Relaxed surfaces of InNbO2F (P4/mmm)

Miller indices refer to the conventional cell with roughly a = 4.0 Å, c = 4.2 Å. A slab's termination, or an adsorbate's site, needn't be the most stable one. Unless it was free, the lattice is the bulk crystal's, which may come from another functional.

A (112) slab (12 F, 12 In, 12 Nb and 24 O atoms, net moment 0.1 μB), relaxed in r2SCAN with the first 24 atoms held:
60
Lattice="5.6927 0 0 0 14.3284 0 0 0 25.1486" pbc="T T F"
O 1.423 2.83 10.846
O 4.27 2.83 10.846
O 1.423 9.994 10.846
O 4.27 9.994 10.846
Nb 0 1.699 11.71
In 0 5.282 11.71
F 2.846 5.282 11.71
Nb 0 8.864 11.71
In 0 12.446 11.71
F 2.846 12.446 11.71
O 1.423 0.569 12.574
O 4.27 0.569 12.574
O 1.423 7.733 12.574
O 4.27 7.733 12.574
F 0 3.02 13.438
In 2.846 3.02 13.438
Nb 2.846 6.602 13.438
F 0 10.184 13.438
In 2.846 10.184 13.438
Nb 2.846 13.766 13.438
O 1.423 5.471 14.302
O 4.27 5.471 14.302
O 1.423 12.635 14.302
O 4.27 12.635 14.302
In 0.186 1.65 6.305
O 0.237 13.927 7.268
O 5.299 5.991 7.438
In 0.625 8.177 7.681
F 1.675 2.218 8.026
O 4.341 3.222 8.135
F 3.23 9.669 8.389
Nb 5.518 4.624 8.531
O 1.294 11.494 8.568
Nb 0.192 12.934 8.748
O 1.722 4.61 8.945
O 4.045 12.362 9.276
In 3.076 6.501 9.409
In 2.602 0.083 9.627
Nb 2.869 3.053 9.552
Nb 2.866 10.827 9.847
F 5.453 0.441 10.001
F 0.008 7.75 10.031
F 2.607 0.696 15.147
F 2.854 7.716 15.118
Nb 0.019 4.638 15.302
In 5.448 1.055 15.522
Nb 0.023 12.412 15.597
In 0.229 8.964 15.74
O 1.198 3.103 15.873
O 4.568 10.856 16.203
Nb 3.039 2.532 16.401
O 4.141 3.971 16.58
Nb 2.672 10.842 16.617
F 0.384 5.796 16.759
O 1.495 12.244 17.013
F 4.521 13.247 17.123
In 3.471 7.288 17.467
O 2.452 9.474 17.711
O 3.083 1.539 17.88
In 3.032 13.815 18.843

A (112) slab (12 F, 12 In, 12 Nb and 24 O atoms, net moment 2.6 μB), relaxed in r2SCAN with the first 24 atoms held:
60
Lattice="5.6927 0 0 0 14.3284 0 0 0 26.8767" pbc="T T F"
O 1.423 2.83 11.71
O 4.27 2.83 11.71
O 1.423 9.994 11.71
O 4.27 9.994 11.71
Nb 0 1.699 12.574
In 0 5.282 12.574
F 2.846 5.282 12.574
Nb 0 8.864 12.574
In 0 12.446 12.574
F 2.846 12.446 12.574
O 1.423 0.569 13.438
O 4.27 0.569 13.438
O 1.423 7.733 13.438
O 4.27 7.733 13.438
F 0 3.02 14.302
In 2.846 3.02 14.302
Nb 2.846 6.602 14.302
F 0 10.184 14.302
In 2.846 10.184 14.302
Nb 2.846 13.766 14.302
O 1.423 5.471 15.166
O 4.27 5.471 15.166
O 1.423 12.635 15.166
O 4.27 12.635 15.166
In 3.812 1.286 7.506
F 5.641 11.252 7.544
O 5.531 14.147 8.221
O 5.04 6.012 8.317
In 0.643 8.017 8.556
O 4.229 3.038 8.878
Nb 5.64 12.523 8.926
F 2.863 9.933 9.228
Nb 5.393 4.547 9.258
O 1.612 4.377 9.495
O 4.176 12.301 10.03
O 1.488 12.37 9.994
In 3.035 6.4 10.228
Nb 2.887 3.206 10.448
In 2.551 0.128 10.495
F 5.604 7.763 10.875
Nb 2.855 10.881 10.875
F 0.099 0.462 10.984
F 2.946 0.675 15.892
Nb 0.009 4.585 16.002
F 2.757 7.703 16.002
In 5.398 1.009 16.382
Nb 0.041 12.26 16.429
In 0.189 9.066 16.649
O 1.33 3.164 16.847
O 4.335 3.096 16.883
O 4.458 11.089 17.381
F 0.016 5.533 17.649
Nb 2.547 10.918 17.618
Nb 2.794 2.943 17.951
O 1.382 12.428 17.999
In 3.489 7.449 18.321
O 2.194 9.453 18.559
O 2.684 1.319 18.655
F 2.794 4.213 19.332
In 0.966 14.18 19.371

A (001) slab (8 F, 8 In, 8 Nb and 16 O atoms), relaxed in r2SCAN with the first 24 atoms held:
40
Lattice="4.0253 0 0 0 8.0507 0 0 0 32.1783" pbc="T T F"
In 0 0 11.74
F 2.013 2.013 11.74
In 0 4.025 11.74
F 2.013 6.038 11.74
O 2.013 0 13.914
O 0 2.013 13.914
Nb 2.013 2.013 13.914
O 2.013 4.025 13.914
O 0 6.038 13.914
Nb 2.013 6.038 13.914
In 0 0 16.089
F 2.013 2.013 16.089
In 0 4.025 16.089
F 2.013 6.038 16.089
O 2.013 0 18.264
O 0 2.013 18.264
Nb 2.013 2.013 18.264
O 2.013 4.025 18.264
O 0 6.038 18.264
Nb 2.013 6.038 18.264
In 0 0 20.439
F 2.013 2.013 20.439
In 0 4.025 20.439
F 2.013 6.038 20.439
In 0 1.977 7.23
F 2.013 6.112 7.59
Nb 2.013 6.17 9.448
O 0 1.929 9.545
Nb 2.013 2.168 9.523
O 2.013 4.014 9.529
O 2.013 7.997 9.635
O 0 6.02 9.705
O 0 1.998 22.47
O 2.013 3.973 22.539
O 0 5.957 22.634
Nb 2.013 2.147 22.729
Nb 2.013 6.195 22.657
O 2.013 8.042 22.652
F 2.013 2.096 24.588
In 0 5.991 24.949

A (102) slab (24 F, 24 In, 24 Nb and 48 O atoms), relaxed in r2SCAN with the first 48 atoms held:
120
Lattice="8.0507 0 0 0 18.301 0 0 0 26.2603" pbc="T T F"
O 2.013 3.101 11.217
O 6.038 3.101 11.217
In 0 7.677 11.217
In 4.025 7.677 11.217
O 2.013 12.252 11.217
O 6.038 12.252 11.217
In 0 16.827 11.217
In 4.025 16.827 11.217
O 0 1.331 12.173
Nb 2.013 1.331 12.173
O 4.025 1.331 12.173
Nb 6.038 1.331 12.173
F 2.013 5.906 12.173
F 6.038 5.906 12.173
O 0 10.481 12.173
Nb 2.013 10.481 12.173
O 4.025 10.481 12.173
Nb 6.038 10.481 12.173
F 2.013 15.056 12.173
F 6.038 15.056 12.173
In 0 4.135 13.13
In 4.025 4.135 13.13
O 2.013 8.71 13.13
O 6.038 8.71 13.13
In 0 13.286 13.13
In 4.025 13.286 13.13
O 2.013 17.861 13.13
O 6.038 17.861 13.13
F 2.013 2.364 14.087
F 6.038 2.364 14.087
O 0 6.94 14.087
Nb 2.013 6.94 14.087
O 4.025 6.94 14.087
Nb 6.038 6.94 14.087
F 2.013 11.515 14.087
F 6.038 11.515 14.087
O 0 16.09 14.087
Nb 2.013 16.09 14.087
O 4.025 16.09 14.087
Nb 6.038 16.09 14.087
In 0 0.594 15.044
In 4.025 0.594 15.044
O 2.013 5.169 15.044
O 6.038 5.169 15.044
In 0 9.744 15.044
In 4.025 9.744 15.044
O 2.013 14.319 15.044
O 6.038 14.319 15.044
In 0 1.618 6.726
In 0 10.77 6.727
O 1.559 0.189 7.459
O 6.496 0.185 7.459
In 4.023 2.56 7.487
O 4.025 7.701 7.504
O 1.557 9.337 7.459
O 6.494 9.337 7.459
In 4.025 11.709 7.487
O 4.025 16.852 7.503
In 0.001 5.66 7.745
In 0.001 14.811 7.744
F 2.214 3.82 8.458
F 5.836 3.819 8.459
Nb 2.546 8.307 8.547
Nb 5.504 8.307 8.547
F 2.214 12.97 8.458
F 5.837 12.969 8.458
Nb 2.546 17.457 8.547
Nb 5.505 17.457 8.547
O 1.865 6.665 9.218
O 6.185 6.666 9.217
O 1.866 15.816 9.217
O 6.185 15.815 9.217
O 8.049 4.849 10.075
O 8.05 13.999 10.074
F 2.025 0.298 10.263
F 6.026 0.299 10.262
Nb 2.043 4.73 10.256
Nb 6.008 4.73 10.255
O 4.026 4.992 10.331
F 2.025 9.449 10.262
F 6.026 9.449 10.262
Nb 2.043 13.881 10.256
Nb 6.008 13.88 10.255
O 4.026 14.142 10.33
O 0.001 3.279 15.93
O 0.001 12.429 15.929
Nb 1.983 3.54 16.005
Nb 6.069 3.54 16.005
F 2 7.971 15.998
F 6.05 7.971 15.998
Nb 1.982 12.69 16.005
Nb 6.068 12.69 16.004
F 2 17.122 15.998
F 6.051 17.122 15.998
O 4.024 3.421 16.186
O 4.024 12.571 16.186
O 2.16 1.605 17.044
O 5.891 1.605 17.043
O 2.159 10.755 17.043
O 5.891 10.756 17.043
Nb 1.479 9.114 17.713
Nb 6.571 9.114 17.713
Nb 1.48 18.265 17.713
Nb 6.572 18.264 17.714
F 1.811 4.452 17.802
F 6.24 4.45 17.803
F 1.811 13.601 17.802
F 6.239 13.6 17.802
In 4.026 2.609 18.516
In 4.026 11.76 18.516
O 0 0.569 18.757
In -0.001 5.712 18.774
O 2.469 8.084 18.801
O 5.582 8.083 18.801
O 0 9.72 18.757
In 8.049 14.861 18.774
O 2.47 17.236 18.801
O 5.584 17.232 18.801
In 4.025 6.651 19.533
In 4.025 15.802 19.534
